Relaxed structures from a DFT study of SiMe3(OMe) adsorbed on amorphous SiO2 with 2.1 OSiMe3 and 2.1 OH per nm²

They can include metastable forms and reference structures, such as a clean host or a free molecule. Learned potentials proposed many of the starting structures, and made any amorphous part.

A slab (C13H48O61Si33), relaxed in r2SCAN+rVV10 with the first 34 atoms held:
155
Lattice="12.0481 0 0 -0.1842 12.0409 0 0 0 35" pbc="T T F"
H 6.495 8.504 5
H 1.397 2.37 5.221
H 5.891 4.253 5.189
H 11.44 11.547 5.236
O 0.269 11.591 5.618
O 0.771 2.226 5.933
O 8.161 3.645 6.092
H 10.633 4.226 6.212
Si 6.606 3.958 6.436
Si 6.571 8.685 6.449
Si 0.771 0.764 6.654
O 7.192 10.182 6.744
H 2.94 4.14 6.884
Si 9.444 3.98 7.027
O 5.941 2.668 7.147
O 7.549 7.546 7.092
O 5.076 8.57 7.086
O 2.237 0.405 7.21
O 6.488 5.182 7.481
O 9.145 0.083 7.704
O 11.695 0.874 7.784
O 9.067 5.368 7.81
O 3.884 10.753 7.875
O 9.703 2.679 7.951
Si 7.654 6.183 7.968
Si 7.948 10.878 8
Si 3.326 0.06 8.346
Si 10.2 1.178 8.301
Si 4.285 9.267 8.312
O 8.806 9.659 8.647
O 2.967 8.441 8.835
O 6.863 11.426 9.101
O 5.329 9.28 9.562
O 2.308 11.819 9.685
Si 3.017 4.294 8.329
O 3.014 5.891 8.449
O 4.469 1.165 8.661
Si 5.364 2.514 8.663
O 4.386 3.747 8.99
O 1.81 3.591 9.155
O 7.336 6.407 9.543
Si 2.847 7.016 9.564
O 6.542 2.619 9.785
O 10.342 1.089 9.908
Si 9.207 9.474 10.212
O 1.402 6.773 10.264
O 10.691 10.008 10.494
O 11.743 3.259 10.559
O 4.131 7.02 10.57
Si 1.311 3.309 10.673
O 9.017 7.957 10.709
Si 7.104 11.467 10.712
O 9.052 3.166 10.766
Si 10.463 2.352 10.93
Si 4.961 8.393 10.901
Si 7.612 2.439 10.988
Si 7.67 7.087 10.967
Si 2.01 0.285 11.139
O 7.915 0.856 11.093
O 8.187 10.354 11.089
O 1.972 1.918 11.223
O 0.334 11.8 11.381
O 6.405 7.986 11.472
O 1.716 4.572 11.642
Si 1.181 6.116 11.737
O 5.855 11.237 11.715
O 3.962 9.235 11.85
Si 11.391 10.614 11.819
O 7.956 6.082 12.2
O 2.771 11.625 12.263
O 10.722 1.845 12.433
O 11.726 6.124 12.351
O 0.181 9.356 12.409
O 7.12 2.839 12.482
O 1.961 7.198 12.686
O 10.316 11.285 12.845
Si 3.374 10.275 12.938
Si 1.151 8.464 13.352
Si 5.968 11.264 13.366
Si 10.269 0.728 13.512
H 4.355 3.487 13.601
Si 8.243 6.546 13.745
O 6.188 0.765 13.82
Si 7.324 1.903 13.814
O 9.77 7.082 13.827
O 8.75 1.15 13.912
Si 11.268 6.519 13.883
O 2.28 9.5 13.865
H 7.33 9.52 13.898
O 4.57 10.675 13.933
H 5.178 4.999 13.986
O 7.242 10.498 13.955
O 7.324 7.82 14.157
C 4.601 4.175 14.415
O 0.183 7.742 14.432
H 7.765 4.454 14.686
H 4.176 7.419 14.685
O 11.169 0.813 14.84
H 3.66 4.585 14.789
O 11.43 5.244 14.833
O 8.023 5.378 14.816
H 6.659 7.707 14.885
O 7.044 2.863 15.085
H 10.721 9.671 15.099
H 1.465 11.191 15.433
H 4.312 1.163 15.567
C 4.232 7.682 15.743
H 9.277 10.439 15.748
H 0.816 2.804 15.819
Si 5.559 3.309 15.759
H 3.752 8.653 15.882
C 10.342 10.266 15.93
O 5.606 7.72 16.124
H 1.903 4.138 16.219
Si 11.244 11.876 16.163
H 3.7 6.922 16.323
C 1.033 11.639 16.329
C 4.659 1.805 16.378
H 9.74 3.182 16.383
Si 11.59 4.823 16.429
H 1.723 0.551 16.505
C 0.975 3.638 16.508
H 6.625 10.678 16.476
H 6.412 5.356 16.842
H 8.447 8.168 16.76
H 10.435 9.661 16.836
H 9.185 4.768 16.91
H 5.296 1.205 17.032
H 3.787 2.121 16.959
C 10.001 4.048 16.994
H 4.951 10.626 17.029
H 0.809 6.857 17.094
C 5.947 4.432 17.185
H 1.263 10.979 17.171
H 11.125 7.083 17.328
C 5.973 10.335 17.284
C 11.941 6.362 17.424
H 1.115 3.231 17.513
Si 6.128 8.496 17.517
H 9.692 0.892 17.584
C 10.758 0.676 17.683
H 5.024 4.686 17.715
C 7.899 7.962 17.682
H 11.273 1.615 17.891
H 6.619 3.945 17.896
H 7.975 6.892 17.889
H 10.068 3.719 18.034
H 6.251 10.868 18.198
H 10.889 0.023 18.55
H -0.001 6.121 18.485
H 8.399 8.5 18.492
H 4.023 8.177 18.799
C 5.076 7.922 18.943
H 5.149 6.84 19.078
H 5.399 8.396 19.873

A slab (C13H48O61Si33), relaxed in r2SCAN+rVV10 with the first 34 atoms held:
155
Lattice="12.0481 0 0 -0.1842 12.0409 0 0 0 35" pbc="T T F"
H 6.495 8.504 5
H 1.397 2.37 5.221
H 5.891 4.253 5.189
H 11.44 11.547 5.236
O 0.269 11.591 5.618
O 0.771 2.226 5.933
O 8.161 3.645 6.092
H 10.633 4.226 6.212
Si 6.606 3.958 6.436
Si 6.571 8.685 6.449
Si 0.771 0.764 6.654
O 7.192 10.182 6.744
H 2.94 4.14 6.884
Si 9.444 3.98 7.027
O 5.941 2.668 7.147
O 7.549 7.546 7.092
O 5.076 8.57 7.086
O 2.237 0.405 7.21
O 6.488 5.182 7.481
O 9.145 0.083 7.704
O 11.695 0.874 7.784
O 9.067 5.368 7.81
O 3.884 10.753 7.875
O 9.703 2.679 7.951
Si 7.654 6.183 7.968
Si 7.948 10.878 8
Si 3.326 0.06 8.346
Si 10.2 1.178 8.301
Si 4.285 9.267 8.312
O 8.806 9.659 8.647
O 2.967 8.441 8.835
O 6.863 11.426 9.101
O 5.329 9.28 9.562
O 2.308 11.819 9.685
Si 3.014 4.296 8.329
O 3.024 5.893 8.452
O 4.473 1.163 8.663
Si 5.366 2.515 8.669
O 4.38 3.743 8.99
O 1.799 3.607 9.156
O 7.329 6.417 9.54
Si 2.852 7.018 9.566
O 6.529 2.635 9.814
O 10.328 1.081 9.906
Si 9.21 9.465 10.206
O 1.405 6.782 10.261
O 10.706 9.985 10.44
O 11.731 3.248 10.561
O 4.13 7.026 10.579
Si 1.297 3.315 10.671
O 9.007 7.956 10.72
Si 7.107 11.459 10.713
O 9.049 3.155 10.79
Si 10.457 2.334 10.937
Si 4.957 8.402 10.906
Si 7.604 2.438 11.016
Si 7.659 7.084 10.973
Si 2.004 0.299 11.129
O 7.895 0.855 11.093
O 8.21 10.365 11.087
O 1.974 1.931 11.216
O 0.319 11.824 11.33
O 6.399 7.994 11.484
O 1.684 4.579 11.646
Si 1.157 6.125 11.727
Si 11.427 10.593 11.749
O 5.871 11.203 11.728
O 3.944 9.245 11.844
O 7.928 6.053 12.187
O 11.69 6.173 12.304
O 0.277 9.355 12.278
O 2.746 11.634 12.264
O 10.733 1.799 12.428
O 7.149 2.812 12.537
O 1.946 7.175 12.705
O 10.357 11.209 12.809
Si 3.353 10.286 12.934
Si 1.151 8.478 13.316
Si 5.966 11.222 13.38
Si 10.3 0.645 13.477
Si 8.229 6.463 13.75
O 6.205 0.723 13.838
Si 7.377 1.825 13.826
Si 11.242 6.568 13.84
O 9.728 7.074 13.814
O 8.766 1.002 13.855
H 4.56 6.251 13.906
O 2.268 9.505 13.869
O 4.546 10.677 13.933
H 7.239 9.421 13.969
O 7.192 10.401 13.995
O 7.264 7.681 14.227
O 0.111 7.834 14.371
H 3.685 7.655 14.551
H 7.672 4.396 14.717
O 11.195 0.721 14.808
O 8.162 5.229 14.766
O 11.501 5.315 14.793
C 4.165 6.713 14.812
H 6.517 7.421 14.824
O 7.214 2.723 15.161
H 3.42 6.038 15.248
H 4.159 2.61 15.326
H 10.545 9.625 15.278
H 0.494 2.648 15.661
H 1.888 3.726 15.701
O 5.248 6.936 15.713
H 9.074 10.508 15.667
H 1.27 10.918 15.795
H 4.632 4.189 15.98
C 10.093 10.302 16.006
C 4.596 3.117 16.19
C 0.971 3.452 16.226
Si 11.07 11.872 16.216
H 4.086 9.753 16.262
H 5.522 0.12 16.387
Si 11.884 4.913 16.353
Si 6.299 2.474 16.549
H 1.57 0.419 16.646
H 1.597 6.639 16.649
C 0.814 11.531 16.576
H 9.75 3.75 16.693
H 7.234 0.18 16.809
H 2.805 8.698 16.86
H 7.063 9.074 16.888
C 6.265 0.658 16.977
H 3.928 2.965 17.04
H 10.026 9.768 16.959
C 3.817 9.059 17.061
H 1.253 3.062 17.208
C 10.299 4.525 17.23
C 0.683 6.357 17.177
H 0.037 7.238 17.198
Si 5.054 7.677 17.206
H 9.48 1.178 17.28
H 9.659 5.409 17.261
H 0.927 10.994 17.522
C 10.49 0.869 17.562
H 7.26 4.487 17.607
H 7.492 7.499 17.556
C 6.756 8.306 17.603
H 11.07 1.772 17.757
C 7.087 3.454 17.915
H 6.015 0.53 18.034
H 3.778 9.626 17.996
H 3.568 5.893 18.071
H 8.044 3.034 18.228
H 0.951 6.11 18.208
H 10.465 4.185 18.256
C 4.475 6.391 18.424
H 10.416 0.305 18.496
H 5.238 5.627 18.583
H 6.797 8.741 18.604
H 6.424 3.461 18.785
H 4.243 6.844 19.391

A slab (C13H48O61Si33), relaxed in r2SCAN+rVV10 with the first 34 atoms held:
155
Lattice="12.0481 0 0 -0.1842 12.0409 0 0 0 35" pbc="T T F"
H 6.495 8.504 5
H 1.397 2.37 5.221
H 5.891 4.253 5.189
H 11.44 11.547 5.236
O 0.269 11.591 5.618
O 0.771 2.226 5.933
O 8.161 3.645 6.092
H 10.633 4.226 6.212
Si 6.606 3.958 6.436
Si 6.571 8.685 6.449
Si 0.771 0.764 6.654
O 7.192 10.182 6.744
H 2.94 4.14 6.884
Si 9.444 3.98 7.027
O 5.941 2.668 7.147
O 7.549 7.546 7.092
O 5.076 8.57 7.086
O 2.237 0.405 7.21
O 6.488 5.182 7.481
O 9.145 0.083 7.704
O 11.695 0.874 7.784
O 9.067 5.368 7.81
O 3.884 10.753 7.875
O 9.703 2.679 7.951
Si 7.654 6.183 7.968
Si 7.948 10.878 8
Si 3.326 0.06 8.346
Si 10.2 1.178 8.301
Si 4.285 9.267 8.312
O 8.806 9.659 8.647
O 2.967 8.441 8.835
O 6.863 11.426 9.101
O 5.329 9.28 9.562
O 2.308 11.819 9.685
Si 3.015 4.296 8.33
O 3.011 5.892 8.458
O 4.472 1.165 8.663
Si 5.366 2.516 8.668
O 4.384 3.748 8.989
O 1.807 3.596 9.157
O 7.332 6.411 9.543
Si 2.845 7.02 9.571
O 6.534 2.636 9.804
O 10.332 1.08 9.905
Si 9.207 9.465 10.209
O 1.401 6.786 10.274
O 10.705 9.976 10.455
O 11.736 3.251 10.551
O 4.127 7.027 10.579
Si 1.302 3.31 10.672
O 9.005 7.955 10.721
Si 7.108 11.465 10.712
O 9.057 3.161 10.779
Si 10.464 2.337 10.93
Si 4.954 8.403 10.906
Si 7.612 2.443 11.002
Si 7.655 7.087 10.974
Si 2.003 0.291 11.133
O 7.905 0.86 11.085
O 8.206 10.365 11.088
O 1.972 1.924 11.221
O 0.318 11.815 11.329
O 6.398 7.999 11.477
O 1.686 4.574 11.647
Si 1.157 6.119 11.738
O 5.866 11.228 11.723
Si 11.427 10.588 11.762
O 3.95 9.246 11.85
O 7.912 6.076 12.208
O 11.691 6.156 12.324
O 0.275 9.354 12.306
O 2.737 11.62 12.27
O 10.744 1.808 12.421
O 7.157 2.825 12.519
O 1.947 7.166 12.718
O 10.36 11.217 12.816
Si 3.357 10.278 12.946
Si 1.155 8.468 13.334
Si 5.965 11.253 13.374
Si 10.308 0.659 13.474
O 6.206 0.753 13.841
O 8.774 1.024 13.844
Si 7.387 1.846 13.814
Si 8.176 6.521 13.766
O 9.712 7.03 13.845
Si 11.235 6.549 13.857
O 2.283 9.486 13.886
H 7.284 9.479 13.947
O 4.551 10.697 13.932
O 7.209 10.461 13.986
O 7.287 7.812 14.198
H 4.532 6.295 14.343
O 0.108 7.814 14.383
H 7.707 4.421 14.716
O 11.204 0.748 14.803
O 11.478 5.296 14.817
O 7.868 5.369 14.831
H 6.543 7.647 14.831
O 7.242 2.761 15.139
H 4.285 3.537 15.059
H 4.178 1.778 15.159
H 3.328 7.297 15.17
C 4.216 6.677 15.316
H 10.62 9.644 15.275
C 4.423 2.679 15.723
H 9.135 10.509 15.657
H 0.45 2.645 15.762
H 1.803 3.767 15.809
H 1.309 10.973 15.767
O 5.285 7.439 15.866
H 3.968 5.831 15.965
C 10.156 10.316 15.999
Si 11.107 11.9 16.21
C 0.891 3.467 16.329
H 3.887 10.214 16.287
Si 6.147 2.614 16.411
Si 11.775 4.908 16.4
H 3.702 2.77 16.538
C 0.859 11.59 16.547
H 6.352 0.151 16.569
H 1.605 0.485 16.598
H 6.992 9.78 16.575
H 9.644 3.696 16.656
H 1.48 6.618 16.787
H 6.383 4.995 17.003
H 2.778 9.035 16.989
H 10.089 9.785 16.952
C 3.74 9.535 17.129
C 10.146 4.503 17.195
H 9.483 5.37 17.169
H -0.105 7.248 17.229
C 6.424 0.985 17.27
H 9.537 1.235 17.258
H 1.172 3.099 17.318
C 0.529 6.358 17.259
Si 5.138 8.322 17.285
C 6.79 9.149 17.444
C 6.461 4.049 17.543
H 7.593 8.41 17.508
H 0.994 11.065 17.497
C 10.523 0.879 17.567
H 7.396 0.93 17.764
H 11.127 1.753 17.814
H 5.656 0.836 18.035
H 7.456 4.002 17.989
H 3.66 10.136 18.04
H 10.268 4.192 18.236
H 0.728 6.12 18.307
H 6.836 9.779 18.335
H 5.725 4.051 18.352
H 10.396 0.286 18.477
H 3.912 6.544 18.516
C 4.793 7.163 18.705
H 5.636 6.498 18.901
H 4.595 7.735 19.615

A slab (C13H48O61Si33), relaxed in r2SCAN+rVV10 with the first 34 atoms held:
155
Lattice="12.0481 0 0 -0.1842 12.0409 0 0 0 35" pbc="T T F"
H 6.495 8.504 5
H 1.397 2.37 5.221
H 5.891 4.253 5.189
H 11.44 11.547 5.236
O 0.269 11.591 5.618
O 0.771 2.226 5.933
O 8.161 3.645 6.092
H 10.633 4.226 6.212
Si 6.606 3.958 6.436
Si 6.571 8.685 6.449
Si 0.771 0.764 6.654
O 7.192 10.182 6.744
H 2.94 4.14 6.884
Si 9.444 3.98 7.027
O 5.941 2.668 7.147
O 7.549 7.546 7.092
O 5.076 8.57 7.086
O 2.237 0.405 7.21
O 6.488 5.182 7.481
O 9.145 0.083 7.704
O 11.695 0.874 7.784
O 9.067 5.368 7.81
O 3.884 10.753 7.875
O 9.703 2.679 7.951
Si 7.654 6.183 7.968
Si 7.948 10.878 8
Si 3.326 0.06 8.346
Si 10.2 1.178 8.301
Si 4.285 9.267 8.312
O 8.806 9.659 8.647
O 2.967 8.441 8.835
O 6.863 11.426 9.101
O 5.329 9.28 9.562
O 2.308 11.819 9.685
Si 3.016 4.292 8.326
O 3.025 5.889 8.444
O 4.474 1.163 8.663
Si 5.367 2.516 8.669
O 4.382 3.744 8.99
O 1.804 3.589 9.144
O 7.343 6.421 9.545
Si 2.851 7.014 9.558
O 6.532 2.641 9.81
O 10.324 1.078 9.906
O 1.397 6.774 10.238
Si 9.201 9.476 10.21
O 10.693 10.004 10.445
O 11.74 3.236 10.55
O 4.128 7.021 10.572
Si 1.306 3.301 10.661
O 9.012 7.968 10.735
Si 7.095 11.468 10.713
O 9.054 3.16 10.782
Si 10.46 2.334 10.931
Si 4.954 8.396 10.905
Si 7.608 2.447 11.01
Si 7.664 7.093 10.979
Si 2.002 0.29 11.131
O 7.891 0.862 11.091
O 8.193 10.368 11.091
O 1.984 1.922 11.218
O 0.309 11.834 11.322
O 6.397 7.993 11.483
O 1.695 4.57 11.623
Si 1.147 6.106 11.697
O 5.845 11.231 11.716
Si 11.421 10.604 11.752
O 3.946 9.233 11.852
O 7.946 6.078 12.201
O 11.668 6.124 12.259
O 0.261 9.365 12.286
O 2.719 11.603 12.27
O 10.73 1.811 12.428
O 7.163 2.83 12.533
O 1.907 7.163 12.685
O 10.363 11.219 12.824
Si 3.335 10.258 12.945
Si 1.114 8.453 13.313
Si 5.936 11.26 13.369
Si 10.294 0.659 13.478
O 6.17 0.764 13.832
O 8.753 0.994 13.831
Si 7.376 1.833 13.815
Si 8.151 6.429 13.787
Si 11.315 6.401 13.841
O 2.252 9.461 13.873
H 7.339 9.523 13.86
O 4.529 10.687 13.931
O 9.745 6.569 14.037
O 7.194 10.487 13.975
H 4.236 7.418 14.165
O 7.474 7.856 14.165
O 0.031 7.788 14.324
O 11.891 5.185 14.71
O 11.174 0.764 14.819
H 7.543 4.406 14.777
O 7.469 5.374 14.784
H 4.944 5.922 14.769
H 3.213 6.237 14.971
C 4.204 6.697 14.985
H 6.961 7.861 15.017
O 7.274 2.712 15.17
H 10.597 9.648 15.24
H 4.214 2.246 15.422
H 9.132 10.501 15.715
H 1.317 10.964 15.656
H 0.782 2.571 15.803
H 4.541 3.904 15.942
C 10.171 10.306 15.999
H 2.088 3.722 16.071
C 4.628 2.854 16.23
H 3.726 9.788 16.233
Si 11.134 11.887 16.2
H 9.868 3.462 16.302
Si 11.95 4.795 16.319
C 1.111 3.398 16.435
O 6.182 7.981 16.441
H 5.59 12.03 16.446
H 1.649 0.44 16.546
C 0.893 11.553 16.471
Si 6.391 2.39 16.566
Si 4.585 7.501 16.61
H 7.503 0.165 16.736
H 9.541 5.152 16.68
C 10.237 4.329 16.856
H 1.448 6.636 16.898
H 2.486 8.765 16.95
H 10.167 9.756 16.946
C 6.521 0.575 16.985
C 3.551 9.005 16.974
H 4.01 2.698 17.117
H 7.905 8.831 17.131
H 11.828 7.119 17.182
C 0.484 6.288 17.274
H 9.579 1.115 17.428
C 6.856 8.763 17.418
H 1.049 10.989 17.395
H 1.239 3.028 17.455
H 6.441 9.773 17.463
C 10.613 0.822 17.624
H 7.267 4.459 17.604
H 11.186 1.73 17.814
C 7.119 3.425 17.925
H 10.203 4.085 17.921
H 5.146 5.446 17.873
C 4.468 6.288 18.023
H 3.771 9.412 17.965
H 6.361 0.425 18.056
H 3.454 5.888 18.102
H 8.084 3.036 18.252
H 0.6 6.06 18.337
H 6.789 8.298 18.407
H 10.621 0.22 18.537
H 6.448 3.426 18.788
H 4.71 6.751 18.983

A slab (C13H48O61Si33), relaxed in r2SCAN+rVV10 with the first 34 atoms held:
155
Lattice="12.0481 0 0 -0.1842 12.0409 0 0 0 35" pbc="T T F"
H 6.495 8.504 5
H 1.397 2.37 5.221
H 5.891 4.253 5.189
H 11.44 11.547 5.236
O 0.269 11.591 5.618
O 0.771 2.226 5.933
O 8.161 3.645 6.092
H 10.633 4.226 6.212
Si 6.606 3.958 6.436
Si 6.571 8.685 6.449
Si 0.771 0.764 6.654
O 7.192 10.182 6.744
H 2.94 4.14 6.884
Si 9.444 3.98 7.027
O 5.941 2.668 7.147
O 7.549 7.546 7.092
O 5.076 8.57 7.086
O 2.237 0.405 7.21
O 6.488 5.182 7.481
O 9.145 0.083 7.704
O 11.695 0.874 7.784
O 9.067 5.368 7.81
O 3.884 10.753 7.875
O 9.703 2.679 7.951
Si 7.654 6.183 7.968
Si 7.948 10.878 8
Si 3.326 0.06 8.346
Si 10.2 1.178 8.301
Si 4.285 9.267 8.312
O 8.806 9.659 8.647
O 2.967 8.441 8.835
O 6.863 11.426 9.101
O 5.329 9.28 9.562
O 2.308 11.819 9.685
Si 3.016 4.297 8.331
O 3.024 5.894 8.448
O 4.473 1.162 8.66
Si 5.366 2.513 8.668
O 4.385 3.744 8.991
O 1.806 3.606 9.162
O 7.327 6.428 9.535
Si 2.856 7.016 9.566
O 6.535 2.612 9.805
O 10.335 1.091 9.907
Si 9.206 9.47 10.209
O 1.411 6.778 10.264
O 10.686 10.019 10.467
O 11.734 3.256 10.559
O 4.144 7.019 10.568
Si 1.302 3.318 10.678
O 9.01 7.963 10.724
Si 7.098 11.477 10.702
O 9.042 3.162 10.795
Si 10.457 2.349 10.936
Si 4.964 8.393 10.906
Si 7.604 2.429 11.013
Si 7.665 7.078 10.971
Si 2.015 0.295 11.14
O 7.934 0.848 11.085
O 8.182 10.355 11.101
O 1.976 1.929 11.219
O 0.326 11.828 11.369
O 6.411 7.994 11.493
O 1.684 4.581 11.653
Si 1.16 6.13 11.737
O 5.85 11.259 11.704
O 3.951 9.242 11.832
Si 11.411 10.614 11.783
O 7.953 6.03 12.155
O 11.691 6.18 12.311
O 0.234 9.368 12.326
O 2.77 11.628 12.264
O 10.728 1.825 12.432
O 7.103 2.773 12.52
O 1.945 7.192 12.703
O 10.309 11.246 12.819
Si 3.368 10.27 12.937
H 7.95 10.227 13.172
Si 1.149 8.481 13.334
Si 5.966 11.203 13.355
Si 10.296 0.696 13.501
Si 8.265 6.365 13.736
Si 7.34 1.84 13.848
Si 11.238 6.572 13.85
O 9.72 7.093 13.803
O 7.197 10.228 13.782
O 6.239 0.67 13.886
O 8.766 1.067 13.906
O 2.27 9.512 13.864
O 4.579 10.636 13.925
H 7.106 8.283 14.139
O 7.146 7.343 14.372
O 0.111 7.831 14.387
H 4.646 4.551 14.475
O 8.426 5.034 14.604
H 7.793 4.307 14.698
O 11.216 0.745 14.811
O 11.498 5.317 14.797
O 7.084 2.776 15.132
H 10.658 9.637 15.241
H 4.014 1.711 15.315
C 5.01 4.707 15.495
H 5.683 5.568 15.483
H 4.813 8.163 15.502
H 0.56 2.628 15.58
H 1.937 3.732 15.594
H 9.164 10.473 15.671
H 1.345 10.934 15.667
C 10.197 10.293 15.982
C 1.039 3.433 16.142
H 4.146 4.977 16.111
C 4.577 1.787 16.249
Si 5.814 3.172 16.171
H 3.554 9.172 16.228
Si 11.162 11.872 16.203
Si 11.943 4.885 16.333
H 5.02 0.809 16.44
C 4.392 8.508 16.448
H 7.63 0.242 16.473
H 1.676 0.414 16.549
C 0.919 11.528 16.478
H 1.678 6.59 16.564
H 9.817 3.704 16.749
O 6.161 10.706 16.668
H 7.594 7.944 16.864
H 10.16 9.738 16.925
H 3.859 2.002 17.047
H 4.003 7.634 16.977
H 1.357 3.036 17.109
C 0.794 6.305 17.14
H 0.161 7.191 17.224
C 10.386 4.481 17.264
H 9.748 5.367 17.318
C 7.075 11.611 17.252
H 9.652 1.206 17.387
H 1.067 10.969 17.407
Si 5.666 9.352 17.498
C 10.659 0.845 17.606
H 7.341 4.333 17.709
H 7.939 11.1 17.692
H 11.285 1.717 17.801
C 6.624 3.515 17.807
C 7.127 8.232 17.809
H 6.781 0.175 18.031
H 1.122 6.029 18.146
H 7.164 2.643 18.184
H 10.588 4.144 18.283
H 6.803 7.316 18.314
H 7.885 8.7 18.442
H 10.612 0.254 18.525
H 5.884 3.803 18.558
H 4.099 10.596 18.964
C 4.921 9.893 19.127
H 4.522 9.038 19.677
H 5.656 10.381 19.773

A slab (C9H36O60Si32), relaxed in r2SCAN+rVV10 with the first 34 atoms held:
137
Lattice="12.0481 0 0 -0.1842 12.0409 0 0 0 31" pbc="T T F"
H 6.495 8.504 5
H 1.397 2.37 5.221
H 5.891 4.253 5.189
H 11.44 11.547 5.236
O 0.269 11.591 5.618
O 0.771 2.226 5.933
O 8.161 3.645 6.092
H 10.633 4.226 6.212
Si 6.606 3.958 6.436
Si 6.571 8.685 6.449
Si 0.771 0.764 6.654
O 7.192 10.182 6.744
H 2.94 4.14 6.884
Si 9.444 3.98 7.027
O 5.941 2.668 7.147
O 7.549 7.546 7.092
O 5.076 8.57 7.086
O 2.237 0.405 7.21
O 6.488 5.182 7.481
O 9.145 0.083 7.704
O 11.695 0.874 7.784
O 9.067 5.368 7.81
O 3.884 10.753 7.875
O 9.703 2.679 7.951
Si 7.654 6.183 7.968
Si 7.948 10.878 8
Si 3.326 0.06 8.346
Si 10.2 1.178 8.301
Si 4.285 9.267 8.312
O 8.806 9.659 8.647
O 2.967 8.441 8.835
O 6.863 11.426 9.101
O 5.329 9.28 9.562
O 2.308 11.819 9.685
Si 3.027 4.285 8.321
O 3.057 5.883 8.428
O 4.475 1.158 8.66
Si 5.366 2.509 8.659
O 4.387 3.736 8.997
O 1.812 3.567 9.123
O 7.347 6.413 9.542
Si 2.861 7.006 9.538
O 6.556 2.62 9.762
O 10.347 1.098 9.909
O 1.39 6.752 10.174
Si 9.175 9.493 10.222
O 10.644 10.061 10.508
O 11.761 3.249 10.556
Si 1.329 3.289 10.647
O 4.127 7.018 10.566
O 9.025 7.974 10.7
Si 7.08 11.505 10.707
O 9.061 3.185 10.758
Si 10.467 2.364 10.927
Si 4.981 8.373 10.908
Si 7.622 2.455 10.966
Si 7.709 7.065 10.976
Si 1.993 0.267 11.139
O 7.947 0.874 11.059
O 8.124 10.351 11.11
O 1.986 1.903 11.212
O 0.297 11.83 11.379
O 6.416 7.932 11.499
O 1.755 4.571 11.578
Si 1.153 6.093 11.638
O 5.813 11.374 11.708
Si 11.361 10.644 11.83
O 4.018 9.223 11.886
O 8.09 6.035 12.153
O 11.689 6.044 12.218
O 2.706 11.55 12.259
O 10.701 1.877 12.446
O 7.091 2.851 12.445
O 0.134 9.39 12.432
O 1.882 7.192 12.602
O 10.282 11.311 12.866
Si 3.334 10.22 12.962
Si 1.066 8.415 13.333
Si 5.863 11.38 13.36
Si 10.233 0.763 13.517
H 7.946 10.537 13.477
H 2.681 3.262 13.646
Si 8.384 6.454 13.72
O 8.671 1.075 13.828
Si 7.302 1.957 13.795
O 6.114 0.863 13.884
Si 11.461 6.168 13.852
O 8.363 8.059 13.901
O 2.244 9.404 13.86
O 7.083 10.456 13.902
O 4.505 10.738 13.94
H 7.545 8.567 13.963
O 9.894 6.017 14.126
O 0.039 7.632 14.325
H 1.435 2.265 14.406
C 2.225 2.995 14.6
H 7.158 4.801 14.616
O 0.217 5.006 14.596
H 3.231 6.09 14.559
O 7.302 5.757 14.687
O 11.062 0.868 14.886
O 7.215 2.986 15.024
H 10.71 9.713 15.022
H 1.484 11.575 15.016
H 2.992 2.507 15.207
Si 1.542 4.497 15.457
C 2.819 5.85 15.541
C 10.452 10.259 15.929
H 9.367 10.402 15.921
H 2.407 6.767 15.97
C 1.14 11.729 16.04
Si 11.338 11.883 16.125
H 3.652 5.536 16.177
H 1.802 0.596 16.414
H 9.922 2.944 16.353
H 7.936 0.445 16.608
H 9.278 4.564 16.62
H 1.501 10.888 16.637
Si 7.486 2.889 16.679
H 10.682 9.604 16.775
C 9.209 3.523 16.945
H 6.243 0.777 16.969
H 0.12 3.356 17.106
H 6.282 4.992 17.108
C 7.267 1.105 17.166
C 0.933 4.08 17.165
H 5.198 3.6 17.263
C 6.205 3.968 17.478
H 0.549 4.966 17.676
C 11.042 0.578 17.766
H 1.728 3.653 17.782
H 9.965 0.719 17.859
H 11.53 1.533 17.96
H 9.517 3.469 17.991
H 7.464 0.956 18.231
H 6.328 3.988 18.563
H 11.168 11.927 18.555
